Relaxed structures: P212121 As2O5(100) on I4/mmm Ca4P2O(110)

2 cells of As2O5(100) on 3 of Ca4P2O(110), with [010] along [1-1-1]; the film is strained by +2.0% and −4.7% in the plane and +1.4% along its normal. The learned potential PET-MAD placed the film on the substrate, for up to three pairs of terminations. DFT then relaxed up to 6 Å on each side of the interface, with the rest of the substrate held and the rest of the film rigid, and the same atoms of each slab alone.

The interface (As64Ca72O178P36), relaxed in r2SCAN+rVV10:
350
Lattice="3.1699 7.5041 0 -15.8496 7.5041 0 0 0 53.76" pbc="T T F"
Ca -14.677 7.503 7.314
Ca -8.337 7.503 7.314
Ca -1.997 7.503 7.314
O -12.817 7.495 8.512
O -6.477 7.495 8.512
O -0.137 7.495 8.512
P 0.123 2.134 8.767
Ca -3.102 2.547 8.827
Ca -6.265 4.957 8.828
Ca 0.074 4.957 8.828
P -9.386 5.366 8.773
P -3.046 5.366 8.773
P -9.387 9.638 8.767
P -3.047 9.638 8.767
Ca -12.612 10.051 8.827
Ca -6.272 10.051 8.827
Ca -9.435 12.461 8.828
P -12.556 12.87 8.773
Ca -10.958 7.503 9.938
Ca -4.618 7.503 9.938
Ca 1.722 7.503 9.938
Ca -14.145 7.501 10.33
Ca -7.806 7.5 10.33
Ca -1.466 7.501 10.33
P -3.126 2.049 11.796
Ca -0.019 2.568 11.798
Ca -9.53 4.932 11.8
Ca -3.19 4.932 11.8
P -6.295 5.453 11.8
P 0.045 5.453 11.8
O -9.521 7.505 11.756
O -3.181 7.505 11.756
O 3.159 7.505 11.756
P -12.636 9.553 11.796
P -6.296 9.553 11.796
Ca -9.529 10.072 11.798
Ca -3.189 10.072 11.798
Ca -12.7 12.437 11.8
P -9.465 12.957 11.8
Ca -14.265 7.504 13.338
Ca -11.095 7.504 13.338
Ca -7.925 7.504 13.338
Ca -4.755 7.504 13.338
Ca -1.585 7.504 13.338
Ca 1.585 7.504 13.338
P 0 2.041 14.923
Ca -3.17 2.6 14.923
Ca -6.34 4.904 14.923
Ca 0 4.904 14.923
P -9.51 5.463 14.923
P -3.17 5.463 14.923
O -12.68 7.504 14.923
O -6.34 7.504 14.923
O 0 7.504 14.923
P -9.51 9.545 14.923
P -3.17 9.545 14.923
Ca -12.68 10.104 14.923
Ca -6.34 10.104 14.923
Ca -9.51 12.408 14.923
P -12.68 12.967 14.923
Ca -14.265 7.504 16.508
Ca -11.095 7.504 16.508
Ca -7.925 7.504 16.508
Ca -4.755 7.504 16.508
Ca -1.585 7.504 16.508
Ca 1.585 7.504 16.508
O 0 0 18.093
P -3.17 2.041 18.093
Ca 0 2.6 18.093
Ca -9.51 4.904 18.093
Ca -3.17 4.904 18.093
P -6.34 5.463 18.093
P 0 5.463 18.093
O -9.51 7.504 18.093
O -3.17 7.504 18.093
P -12.68 9.545 18.093
P -6.34 9.545 18.093
Ca -9.51 10.104 18.093
Ca -3.17 10.104 18.093
Ca -12.68 12.408 18.093
P -9.51 12.967 18.093
Ca -14.265 7.504 19.678
Ca -11.095 7.504 19.678
Ca -7.925 7.504 19.678
Ca -4.755 7.504 19.678
Ca -1.585 7.504 19.678
Ca 1.585 7.504 19.678
Ca -3.21 2.554 21.033
P -3.143 9.503 21.048
P -0.051 2.063 21.144
Ca -6.409 4.809 21.099
P -9.509 5.43 21.165
O -6.312 7.553 21.221
P -9.493 9.543 21.201
Ca -12.537 10.087 21.174
Ca -6.412 10.073 21.159
Ca -9.565 12.505 21.24
P -3.214 5.484 21.254
O -12.671 7.496 21.269
P -12.675 13.034 21.263
O 0.019 7.73 21.413
Ca 0.254 4.825 21.491
Ca -7.942 7.422 22.726
Ca -4.728 7.736 22.871
Ca -14.266 7.784 22.888
Ca -1.581 7.354 23.041
Ca -11.095 7.455 22.998
Ca 1.751 7.647 22.971
P -3.902 4.596 23.207
P -5.908 5.166 23.915
Ca -9.885 4.856 24.143
P -12.468 9.625 24.052
Ca -9.549 10.111 24.157
Ca -12.444 12.335 24.221
P -9.599 12.963 24.233
P -6.59 9.527 24.265
P 0.363 5.596 24.378
O -9.251 6.968 24.412
O -3.151 7.957 24.413
O 0.098 0.435 24.795
Ca -3.883 9.91 25.319
Ca 0.33 2.846 25.417
Ca -3.586 6.265 25.685
Ca -7.47 7.126 25.815
Ca -13.548 7.821 25.966
Ca 1.98 6.806 26.485
O -12.457 12.385 26.615
O -5.564 6.28 26.965
O -3.948 8.337 26.975
O -13.811 9.937 26.98
O -7.236 3.754 27.329
O -0.673 3.385 27.475
O -15.318 7.726 27.63
O -8.649 7.141 27.673
As -13.174 11.298 27.677
As -8.996 12.509 27.747
As -5.125 7.595 27.904
As -1.212 8.751 27.862
O -12.889 6.698 28.089
O -6.536 8.515 28.221
O 1.364 4.784 28.257
O -4.847 2.879 28.437
As -6.515 3.34 28.735
O -10.052 11.498 28.653
O 0.365 8.635 28.788
As -14.415 7.106 28.863
O -2.073 7.655 28.881
O -7.648 12.548 28.948
As -0.132 3.922 28.956
As -8.019 7.737 29.076
O -12.342 10.701 29.059
O -4.459 6.949 29.335
O -4.067 9.458 29.431
O -11.988 13.183 29.362
O -0.389 5.534 29.714
O -1.766 3.506 29.779
O -8.196 9.354 29.771
O -6.227 4.513 29.926
O -9.659 7.388 29.937
O 0.824 3.054 30.134
O -14.014 8.188 30.076
As -11.19 11.688 30.075
As -2.171 1.923 30.176
O -7.075 6.885 30.238
As -3.27 7.972 30.217
As -10.099 5.803 30.264
O -0.792 0.931 30.375
O -8.742 4.775 30.391
O -10.694 10.087 30.818
O -2.795 6.365 30.986
O -2.148 9.042 31.046
O -10.067 12.748 30.975
As -7.239 5.331 31.241
As -1.176 5.909 31.206
As -9.089 9.686 31.218
As -15.17 9.084 31.262
O -12.438 11.971 31.383
O -4.505 8.305 31.503
O -3.028 2.264 31.581
O -0.275 7.279 31.643
O -10.981 6.081 31.656
O -8.204 11.056 31.67
O -5.645 5.735 32.002
O -13.587 9.497 32.036
O -7.285 3.753 32.173
O -15.243 7.497 32.202
O -1.301 4.681 32.321
O -9.243 8.486 32.359
O -0.321 2.358 32.539
As -1.105 8.754 32.467
As -9.042 12.513 32.456
O -8.24 6.107 32.551
As -5.298 7.303 32.566
As -13.209 11.068 32.552
O 1.248 4.507 32.785
O -6.684 8.258 32.799
O -4.781 2.86 33.184
O -12.706 6.612 33.184
O -2.215 7.701 33.343
O -10.14 11.453 33.343
As -6.396 3.29 33.551
As -0.227 3.82 33.599
As -14.321 7.042 33.551
As -8.152 7.572 33.599
O 0.148 8.449 33.774
O -7.777 12.201 33.774
O -4.484 6.898 33.967
O -12.409 10.65 33.967
O -4.085 9.419 34.051
O -12.01 13.171 34.051
O -1.813 3.45 34.395
O -9.738 7.202 34.395
O -0.22 5.442 34.529
O -8.145 9.194 34.529
O -6.173 4.46 34.737
O -14.097 8.212 34.737
As -3.248 7.934 34.804
As -11.173 11.686 34.804
As -2.222 1.888 34.89
O 0.746 3.087 34.939
As -10.147 5.641 34.89
O -7.179 6.839 34.939
O -0.839 0.947 35.151
O -8.764 4.699 35.151
O -2.733 6.324 35.532
O -10.658 10.076 35.532
O -2.137 8.986 35.696
O -10.062 12.738 35.696
As -1.117 5.893 35.897
As -9.041 9.645 35.897
As 0.639 1.612 35.952
As -7.286 5.364 35.952
O -4.496 8.249 36.123
O -12.42 12.001 36.123
O -3.032 2.288 36.317
O -10.957 6.04 36.317
O -0.26 7.268 36.403
O -8.185 11.02 36.403
O -5.7 5.739 36.748
O -13.624 9.491 36.748
O -7.297 3.741 36.884
O -15.222 7.493 36.884
O -1.34 4.719 37.079
O -9.265 8.471 37.079
As -5.293 7.302 37.238
As -1.101 8.753 37.151
As -13.217 11.054 37.238
As -9.025 12.505 37.151
O -0.337 2.342 37.29
O -8.262 6.094 37.29
O 1.249 4.489 37.501
O -6.676 8.241 37.501
O -4.781 2.86 37.882
O -12.706 6.612 37.882
O -2.215 7.701 38.041
O -10.14 11.453 38.041
As -6.396 3.29 38.248
As -14.321 7.042 38.248
As -0.227 3.82 38.297
As -8.152 7.572 38.297
O 0.148 8.449 38.472
O -7.777 12.201 38.472
O -4.484 6.898 38.665
O -4.085 9.419 38.749
O -12.409 10.65 38.665
O -12.01 13.171 38.749
O -1.813 3.45 39.093
O -9.738 7.202 39.093
O -0.22 5.442 39.227
O -8.145 9.194 39.227
O -6.173 4.46 39.435
O -14.097 8.212 39.435
As -3.248 7.934 39.502
As -11.173 11.686 39.502
As -2.222 1.888 39.588
O 0.746 3.087 39.637
As -10.147 5.641 39.588
O -7.179 6.839 39.637
O -0.839 0.947 39.849
O -8.764 4.699 39.849
O -2.733 6.324 40.23
O -10.658 10.076 40.23
O -2.116 8.986 40.381
O -10.04 12.738 40.381
As -1.121 5.903 40.56
As -9.046 9.655 40.56
As 0.631 1.601 40.656
As -7.294 5.353 40.656
O -4.447 8.268 40.907
O -12.371 12.02 40.907
O -3.031 2.307 41.01
O -10.955 6.059 41.01
O -0.233 7.261 41.073
O -8.158 11.013 41.073
O -5.697 5.759 41.448
O -13.622 9.511 41.448
O -1.421 4.67 41.646
O -9.346 8.422 41.646
O -7.321 3.702 41.663
O -15.246 7.454 41.663
As -1.051 8.736 41.835
As -8.976 12.489 41.835
As -5.438 7.374 41.9
As -13.362 11.126 41.9
O -0.341 2.331 41.968
O -8.266 6.083 41.968
O 1.124 4.587 42.106
O -6.801 8.339 42.106
O -4.831 2.778 42.637
O -12.755 6.53 42.637
O -2.246 7.576 42.573
O -10.171 11.328 42.573
As -0.388 3.876 42.936
As -8.313 7.628 42.936
As -6.428 3.224 43.015
As -14.353 6.976 43.015
O 0.077 8.47 43.204
O -7.848 12.222 43.204
O -4.753 7.033 43.434
O -12.678 10.785 43.434
O -1.961 3.448 43.664
O -9.886 7.2 43.664
O -3.966 9.336 43.744
O -11.89 13.088 43.744
O -0.415 5.473 43.856
O -8.339 9.225 43.856
As -3.202 7.64 43.963
As -11.126 11.392 43.963
O 0.64 3.179 44.248
O -6.29 4.416 44.192
O -7.284 6.931 44.248
O -14.214 8.168 44.192
As -2.493 2.004 44.453
As -10.418 5.756 44.453
O -3.019 5.96 44.578
O -10.943 9.712 44.578
O -1.035 1.074 44.746
O -8.96 4.827 44.746
As 0.549 1.756 45.248
As -7.375 5.508 45.248
As -1.438 5.636 45.241
As -9.363 9.388 45.241
O -2.309 8.262 45.379
O -10.233 12.014 45.379
O -3.393 2.406 45.714
O -11.317 6.158 45.714
O -1.189 7.393 45.681
O -9.114 11.145 45.681
O -1.198 4.624 46.457
O -9.123 8.376 46.457
